Relaxed structures from a DFT study of an N vacancy near the interface of Si3N4 on the polar faces of Al0.25Ga0.75N

They can include metastable forms and reference structures, such as a clean host or a free molecule. Learned potentials proposed many of the starting structures, and made any amorphous part.

A periodic cell (Al40Ga110H42N291Si100, charge +2, net moment 1 μB), relaxed in HSE06:
583
Lattice="11.0371 11.4701 0 -11.9201 11.4701 0 -0.3003 -0.2072 23.7841" pbc="T T T"
H -4.203 10.315 0.037
H 7.287 10.323 0.018
N 0.089 6.596 0.502
N -1.717 12.644 0.49
N 9.765 12.664 0.46
N -0.406 18.083 0.527
N -2.767 15.85 0.633
N -2.301 4.406 0.676
N 3.312 5.704 0.703
N -6.036 16.565 0.734
N 0.759 3.527 0.831
N 2.163 8.878 0.809
N -0.902 9.663 0.815
N -7.179 11.063 0.804
N 4.313 11.083 0.765
N -4.943 13.451 0.768
N 6.557 13.451 0.793
N -8.126 14.141 0.834
N 3.402 14.179 0.829
N 0.33 14.984 0.841
N 5.653 16.494 0.764
N -1.361 21.132 0.823
N -3.156 7.367 0.917
N -6.225 8.033 0.924
N 1.205 11.87 0.949
N -3.642 18.841 0.879
N 1.685 20.355 0.852
N 5.242 8.06 0.983
N -4.007 10.42 1.019
N 7.474 10.426 1.003
N -10.281 11.862 0.963
N 2.663 17.27 0.952
Ga -3.182 13.952 1.235
Ga 8.303 13.964 1.247
Ga 1.835 7.03 1.268
Ga -1.323 7.847 1.326
Al -2.219 10.95 1.328
Al 9.258 10.962 1.314
Ga -4.16 17.03 1.298
Ga -1.793 19.304 1.321
Al 0.408 1.657 1.352
Ga -0.534 4.86 1.393
Ga -3.645 5.572 1.442
Al 0.849 10.174 1.411
Ga -5.383 11.744 1.437
Ga 6.103 11.752 1.426
Ga 2.926 12.369 1.434
Al -0.026 13.135 1.361
Ga -6.242 14.665 1.363
Ga 5.253 14.66 1.399
Ga -0.97 16.326 1.384
Ga 1.347 18.506 1.376
Al 0.393 21.634 1.429
Ga 2.569 4.03 1.472
Ga -7.577 9.302 1.516
Ga 3.911 9.371 1.517
Ga -8.564 12.312 1.486
Ga 2.153 15.56 1.464
Al 4.324 17.731 1.457
Ga -4.483 8.623 1.553
Ga 7.01 8.649 1.562
Al 4.821 6.357 1.671
N -2.68 2.513 3.249
N -2.245 10.924 3.238
N 9.232 10.934 3.229
N -3.136 13.972 3.235
N 0.367 1.754 3.265
N -0.508 4.839 3.299
N 1.793 7.065 3.263
N -1.355 7.829 3.281
N 0.872 10.053 3.313
N -0.08 13.214 3.269
N -6.266 14.787 3.329
N -0.966 16.306 3.294
N -4.134 17.007 3.27
N -1.828 19.297 3.277
N 0.417 21.535 3.334
N 2.585 4.083 3.379
N -3.648 5.544 3.363
N -7.58 9.313 3.434
N 3.903 9.33 3.431
N -5.394 11.672 3.374
N 6.089 11.675 3.371
N -8.43 12.419 3.407
N 3.053 12.424 3.378
N 5.224 14.789 3.355
N 2.135 15.521 3.406
N 4.385 17.794 3.376
N 1.289 18.574 3.368
N 4.79 6.339 3.481
N -4.522 8.606 3.457
N 6.947 8.612 3.461
Ga -0.924 9.639 3.93
Ga -10.242 11.902 3.933
Ga 1.251 11.906 3.914
Ga -1.821 12.706 3.937
Ga 9.659 12.708 3.941
Ga -4.924 13.477 3.928
Ga 6.56 13.484 3.932
Ga -2.738 15.757 3.911
Al 2.6 17.295 3.926
Ga -1.379 21.103 3.928
Ga 0.797 3.514 3.964
Ga -2.277 4.284 3.952
Al 3.026 5.818 4.01
Ga -0.012 6.597 3.962
Ga -3.138 7.335 3.979
Al -6.257 8.069 4.024
Al 2.151 8.838 3.975
Ga -4.021 10.428 3.976
Ga 7.46 10.44 3.977
Ga 4.348 11.16 4.045
Ga -8.009 14.217 3.992
Ga 3.464 14.225 3.991
Ga 0.36 14.983 3.96
Al -5.822 16.503 3.983
Al 5.649 16.523 3.977
Ga -0.479 18.068 3.984
Ga -3.597 18.787 3.952
Al 1.696 20.313 4.005
Al 5.222 8.117 4.062
Ga -7.129 11.13 4.051
N 2.559 17.311 5.849
N -1.379 1.226 5.889
N 0.781 3.541 5.909
N -2.221 4.3 5.896
N -5.368 5.041 5.86
N 2.989 5.838 5.886
N -0.015 6.559 5.912
N -3.136 7.358 5.911
N -6.282 8.126 5.9
N 5.195 8.134 5.919
N -9.313 8.848 5.902
N 2.164 8.833 5.876
N -0.94 9.647 5.875
N -4.056 10.453 5.922
N 7.426 10.456 5.921
N -10.228 11.926 5.896
N 1.255 11.923 5.883
N -1.825 12.694 5.886
N -4.937 13.427 5.894
N 6.55 13.428 5.899
N -8.029 14.222 5.924
N 3.455 14.219 5.929
N 0.332 15.009 5.911
N -2.677 15.769 5.868
N -5.812 16.506 5.857
N -0.474 18.024 5.931
N -3.588 18.818 5.891
N -1.387 21.115 5.876
N -7.109 11.126 5.992
N 4.369 11.13 5.987
Ga -2.714 2.498 6.514
Ga 2.564 4.037 6.545
Al -0.492 4.803 6.516
Ga -3.603 5.557 6.5
Ga -6.704 6.317 6.521
Ga 4.782 6.32 6.527
Al 1.715 7.097 6.514
Ga -1.361 7.87 6.528
Ga -4.499 8.641 6.51
Ga 6.989 8.644 6.508
Al -7.583 9.359 6.532
Al 3.889 9.369 6.529
Ga 0.833 10.141 6.542
Ga -2.267 10.914 6.543
Ga 9.215 10.915 6.544
Al -5.371 11.68 6.538
Al 6.108 11.685 6.536
Ga -3.159 13.969 6.503
Ga -6.251 14.722 6.539
Ga 5.228 14.729 6.536
Ga 2.126 15.52 6.521
Al -0.942 16.267 6.508
Ga -4.042 17.023 6.495
Al 1.28 18.559 6.491
Ga -1.81 19.336 6.524
Ga 0.383 1.733 6.559
Ga -10.649 10.137 6.551
Ga -8.467 12.428 6.569
Ga 3.01 12.437 6.566
Ga -0.057 13.204 6.55
N -0.486 4.794 8.41
N -3.651 5.556 8.434
N 1.72 7.1 8.389
N 6.95 8.629 8.445
N -7.555 9.331 8.421
N 3.915 9.334 8.412
N -5.384 11.688 8.439
N 6.096 11.689 8.435
N -3.165 13.974 8.445
N -0.932 16.259 8.405
N -4.094 17.025 8.425
N 1.284 18.565 8.378
N 0.416 1.702 8.524
N -2.72 2.504 8.453
N 2.609 4.004 8.491
N -6.652 6.316 8.477
N 4.826 6.317 8.476
N -1.372 7.909 8.467
N -4.532 8.629 8.453
N -10.634 10.19 8.518
N 0.845 10.19 8.512
N -2.27 10.913 8.493
N 9.213 10.917 8.492
N -8.496 12.47 8.527
N 2.98 12.474 8.522
N -0.026 13.17 8.518
N -6.291 14.753 8.49
N 5.191 14.756 8.491
N 2.169 15.479 8.479
N -1.817 19.38 8.463
Ga -2.28 4.313 9.028
Ga -0.045 6.604 9.033
Ga -3.165 7.361 9.019
Al -6.255 8.089 9.034
Al 5.223 8.098 9.02
Ga -2.721 15.781 9.021
Al -5.812 16.503 9.046
Ga -0.481 18.072 9.017
Ga -3.604 18.831 9.013
Ga -1.392 1.237 9.109
Ga 0.836 3.515 9.132
Al -5.372 5.035 9.055
Ga 3.017 5.817 9.088
Ga -9.326 8.856 9.109
Ga 2.15 8.863 9.116
Ga -4.054 10.411 9.093
Ga 7.429 10.413 9.083
Ga -7.166 11.134 9.077
Ga 4.31 11.139 9.064
Ga -1.833 12.706 9.101
Ga -4.938 13.468 9.093
Ga 6.54 13.472 9.092
Al -8.022 14.224 9.108
Al 3.456 14.231 9.102
Ga 0.401 14.986 9.123
Ga 2.58 17.286 9.091
Ga -0.92 9.693 9.187
Al -10.204 11.923 9.165
Al 1.275 11.925 9.162
Ga -1.362 21.162 9.187
N -5.351 5.005 10.948
N -3.139 7.388 10.928
N -6.266 8.088 10.922
N 5.211 8.1 10.905
N -2.725 15.79 10.942
N -5.793 16.477 10.935
N -0.459 18.117 10.941
N -3.577 18.857 10.918
N -2.285 4.319 10.952
N 2.959 5.848 11.028
N -0.024 6.646 10.953
N 7.431 10.418 11.043
N -7.211 11.052 11.021
N 4.265 11.055 11.002
N -1.853 12.768 11.043
N -8.017 14.237 11.005
N 3.462 14.239 11
N 2.524 17.317 11.038
N -1.411 1.299 11.052
N 0.813 3.499 11.124
N -9.303 8.811 11.077
N 2.174 8.812 11.079
N -4.056 10.421 11.059
N -10.237 11.924 11.084
N 1.244 11.925 11.083
N -4.884 13.456 11.065
N 6.597 13.455 11.061
N 0.379 14.97 11.121
N -0.925 9.758 11.207
N -1.363 21.227 11.206
Ga -0.515 4.869 11.528
Ga 4.781 6.288 11.525
Ga -0.95 16.341 11.513
Al 0.352 1.708 11.644
Al -2.693 2.583 11.576
Ga -3.62 5.626 11.585
Ga -6.696 6.275 11.563
Ga -1.387 7.906 11.609
Ga -4.497 8.602 11.571
Ga 6.985 8.604 11.554
Al -7.555 9.265 11.6
Al 3.924 9.275 11.594
Ga -5.46 11.648 11.618
Ga 6.024 11.643 11.59
Al -0.089 13.182 11.639
Al -3.131 14.056 11.565
Ga -6.251 14.709 11.618
Ga 5.227 14.702 11.628
Ga -4.06 17.097 11.57
Ga -1.821 19.373 11.598
Al 1.664 7.077 11.673
Ga -2.35 11.033 11.748
Ga -8.454 12.439 11.716
Ga 3.032 12.442 11.701
Al 1.227 18.546 11.673
Ga 2.597 4.061 11.76
Ga 9.131 11.029 11.75
Ga 2.166 15.532 11.777
Ga -10.538 10.122 11.861
Ga 0.936 10.125 11.864
H 0.243 1.503 13.225
H -0.206 12.97 13.217
H -8.265 12.594 13.294
H 3.265 12.594 13.285
N -2.536 2.951 13.383
N 5.002 6.139 13.415
N 6.978 8.294 13.443
N 5.657 11.499 13.424
N -2.962 14.428 13.366
N -1.122 16.684 13.437
N -0.687 5.206 13.456
N -3.405 5.78 13.502
N -6.461 6.114 13.463
N 1.382 7.162 13.546
N -1.498 7.824 13.504
N -4.504 8.298 13.465
N 4.048 8.71 13.547
N -5.823 11.551 13.467
N -3.849 17.247 13.485
N 0.947 18.638 13.547
N -1.934 19.291 13.492
N 2.933 4.295 13.637
N -7.425 8.695 13.557
N 5.136 14.614 13.734
N -6.341 14.657 13.745
N 2.523 15.758 13.653
N -9.895 9.847 13.822
N 1.557 9.841 13.816
N -2.904 11.492 13.815
N 8.58 11.478 13.805
H -0.02 4.541 13.872
Si -2.332 4.573 13.928
H -7.221 9.63 13.942
H 4.248 9.644 13.935
H -5.374 14.945 13.934
H 6.109 14.863 13.944
H -0.456 16.017 13.856
Si -2.763 16.051 13.907
Si -3.093 7.422 14.018
Si -5.993 7.627 14.046
Si 5.482 7.64 14.021
Si -3.531 18.89 13.997
Si -0.225 6.848 14.114
Si -0.66 18.318 14.107
Si 4.119 16.129 14.217
Si -7.396 16.175 14.168
H 0.45 2.645 14.293
Si 2.37 8.36 14.301
H 0.03 14.125 14.27
Si 1.938 19.824 14.316
H -2.163 11 14.365
H 9.322 10.989 14.353
Si -4.516 11.235 14.523
Si 6.957 11.196 14.486
Si 5.173 12.829 14.452
Si -6.251 12.899 14.492
Si -3.053 13.218 14.554
Si 8.401 13.198 14.562
N 0.559 3.379 15.003
N 0.127 14.871 14.969
Si 2.169 3.92 15.104
Si -10.561 10.622 15.118
Si 0.889 10.608 15.117
Si 1.743 15.383 15.112
N -4.62 12.913 15.183
N 6.825 12.862 15.152
N -10.362 12.294 15.407
N 1.087 12.279 15.385
N -0.812 10.664 15.542
N -1.228 22.144 15.527
N -2.275 4.32 15.595
N -2.708 15.794 15.571
N 5.682 7.667 15.736
N -3.029 7.875 15.731
N -1.799 13.32 15.748
N -8.511 14.245 15.693
N 2.93 14.222 15.707
N -3.461 19.332 15.706
N -1.375 1.839 15.763
N -5.797 7.697 15.758
N -4.878 10.242 15.848
N 6.587 10.186 15.79
N 4.221 11.952 15.767
N 4.636 4.941 15.888
N -0.406 6.796 15.868
N -7.185 12.084 15.864
N -0.831 18.259 15.863
Si -0.864 3.459 16.013
N -8.678 8.053 16.015
N 2.792 8.056 15.992
Si -1.288 14.937 15.976
N 4.261 16.315 15.952
Si -0.084 0.825 16.134
Si -0.532 12.291 16.134
Si 2.587 12.66 16.141
H -2.434 5.11 16.203
N 1.901 5.25 16.243
Si -8.863 12.691 16.152
H -2.87 16.576 16.189
N 1.503 16.726 16.249
Si -4.454 8.626 16.304
Si 7.029 8.595 16.282
Si 4.361 7.949 16.715
Si -2.115 19.064 16.735
Si -1.684 7.593 16.756
Si -7.113 7.951 16.753
N -10.195 10.033 16.759
N 1.268 10.029 16.761
Si -6.218 10.91 16.817
Si 5.264 10.875 16.769
Si 4.09 14.822 16.845
Si -7.34 14.932 16.759
H 5.966 13.53 16.926
Si 3.383 5.428 17.024
Si 0.455 5.749 17
H -5.207 13.926 17.017
Si 0.044 17.214 16.994
Si 2.995 16.875 17.053
Si -0.806 21.682 17.146
Si -0.383 10.216 17.161
Si 2.501 9.167 17.439
N -7.258 9.61 17.374
N 4.234 9.583 17.367
N -0.852 15.662 17.434
N -0.423 4.205 17.464
Si -8.98 9.167 17.455
N 5.244 13.834 17.584
N -5.933 14.351 17.609
H -4.667 6.064 17.69
H -5.166 17.639 17.731
N -1.194 8.925 17.798
N -9.252 12.812 17.809
N 2.155 12.831 17.787
N -1.616 20.393 17.781
N -0.135 0.328 17.862
N 4.013 6.72 17.918
N -0.601 11.811 17.866
N -2.529 17.926 17.934
N 3.527 4.012 18.017
N -2.073 6.43 17.951
N -4.441 8.808 18.024
N 7.075 8.759 18.003
N 6.395 11.588 18.033
N 3.611 18.185 17.957
N -5.2 11.653 18.127
N 3.049 15.486 18.064
H -9.882 12.11 18.168
H 1.599 12.093 18.189
N 0.597 6.737 18.439
H 8.311 13.61 18.43
N 0.15 18.189 18.445
Si -3.551 5.998 18.648
Si -3.999 17.504 18.637
Si 7.351 10.35 18.726
Si -4.16 10.392 18.774
Si -9.104 14.178 18.807
Si 2.226 14.205 18.796
Si -1.937 15.346 18.794
Si -1.438 3.885 18.892
N -3.694 15.836 18.862
N -1.856 2.205 18.952
Si 5.461 12.749 19.008
Si -5.259 15.21 19.048
N -2.306 13.677 19.054
N -3.124 4.439 19.206
Si -0.905 6.491 19.238
N -9.376 8.833 19.201
N 2.114 8.836 19.179
Si 9.893 12.152 19.248
Si -1.369 17.977 19.217
N 8.962 10.666 19.339
Si -1.563 12.152 19.28
Si -6.136 12.608 19.285
N -2.529 10.679 19.361
Si -1.385 9.289 19.494
Si -1.823 20.765 19.478
Si 4.249 6.264 19.595
Si -4.989 8.126 19.578
Si 6.505 8.098 19.566
H -3.148 13.7 19.629
Si 3.81 17.718 19.67
Si 1.602 7.262 19.769
N 4.538 11.396 19.813
N 0.839 14.481 19.817
Si 1.153 18.712 19.786
N 1.492 3.01 19.887
N -0.512 4.933 19.924
N -7.817 13.633 19.88
N -6.53 16.271 19.851
N -1.096 16.416 19.895
N -6.976 11.247 19.959
N 3.366 13.763 19.981
N 4.977 16.368 20.027
N 2.568 5.851 20.108
N -3.986 6.864 20.096
N 4.899 7.875 20.107
N 2.102 17.309 20.116
N -4.415 18.305 20.114
N -1.578 7.756 20.18
N -6.595 7.894 20.151
N -4.851 9.737 20.214
N 6.63 9.729 20.168
N -5.42 13.942 20.235
N 5.954 13.95 20.226
N -2.028 19.243 20.164
Si -4.381 4.051 20.292
N -0.028 9.869 20.435
Si 1.717 10.052 20.418
N -9.79 11.766 20.364
N 1.7 11.775 20.358
Si 0.604 16.098 20.434
N -0.488 21.355 20.449
Si 1.175 4.64 20.453
Si -9.784 10.02 20.455
Si 4.78 9.728 20.647
Si 3.331 12.2 20.648
Si 4.451 14.83 20.614
Si -8.179 12.13 20.702
Si -6.733 9.618 20.751
Si -6.907 14.849 20.763
Si 1.101 1.566 20.887
Si 0.685 13.052 20.908
N -0.519 0.947 20.955
H -0.381 10.686 20.953
N -0.921 12.345 21.023
H -0.847 22.169 20.956
Si -2.789 7.356 21.32
H 0.162 8.195 21.348
Si -3.225 18.83 21.315
H -0.319 19.664 21.336
N 0.708 7.333 21.388
N 0.24 18.814 21.39
N 3.14 9.864 21.518
N -8.394 9.824 21.604
Si -4.222 10.052 21.804
Si 7.257 10.068 21.766
N -4.136 4.324 22.031
N 7.925 11.726 22.017
N -3.54 11.709 22.06
N 0.806 4.788 22.173
N -1.922 6.004 22.203
N -3.281 8.706 22.199
N 8.196 8.722 22.177
N -7.765 15.133 22.247
N 0.305 16.28 22.154
N -2.38 17.483 22.209
N -5.97 10.079 22.32
N 5.529 10.119 22.255
H 7.118 12.276 22.329
N 3.642 12.398 22.324
N 4.076 15.105 22.27
Si -1.683 1.24 22.368
N 1.553 2.185 22.431
N -1.39 3.024 22.381
H -6.021 6.135 22.393
H 4.584 6.231 22.4
N -7.871 12.384 22.357
Si -2.067 12.662 22.406
N 1.262 13.754 22.386
N -1.711 14.43 22.403
Si -0.16 6.202 22.459
H -4.308 12.236 22.489
Si -0.608 17.697 22.494
Si -2.837 15.796 22.636
Si -2.535 4.396 22.688
Si 4.056 10.817 22.798
Si 5.318 16.217 22.793
Si 0.322 3.324 22.887
Si -7.453 10.776 22.85
Si -8.665 13.763 22.923
Si 3 13.87 22.892
Si -0.019 14.794 22.903
Si 4.314 5.064 23.259
H 1.949 8.722 23.575
H -1.261 9.444 23.578
H 1.463 20.143 23.616
H -1.702 20.911 23.584
H -3.519 7.338 23.694
H -6.498 7.883 23.69
H 4.962 7.853 23.747
H -3.984 18.869 23.663
